Relaxed structures from a DFT study of a free-standing 0.45 nm diameter [0001] nanowire of Co (P63/mmc); 6 atoms per repeat

They can include metastable forms, forms that only their symmetry keeps from distorting, and reference structures, such as a clean host or a free molecule. Many lattices were held, and may come from another functional.

A wire (6 Co atoms, net moment 12.2 μB), relaxed in PBEsol:
6
Lattice="3.9624 0 0 0 13.8 0 0 -6.9 11.9512" pbc="T F F"
Co 0.991 3.45 4.66
Co 2.972 2.311 5.318
Co 2.972 4.589 5.318
Co 0.991 2.311 6.633
Co 0.991 4.589 6.633
Co 2.972 3.45 7.291
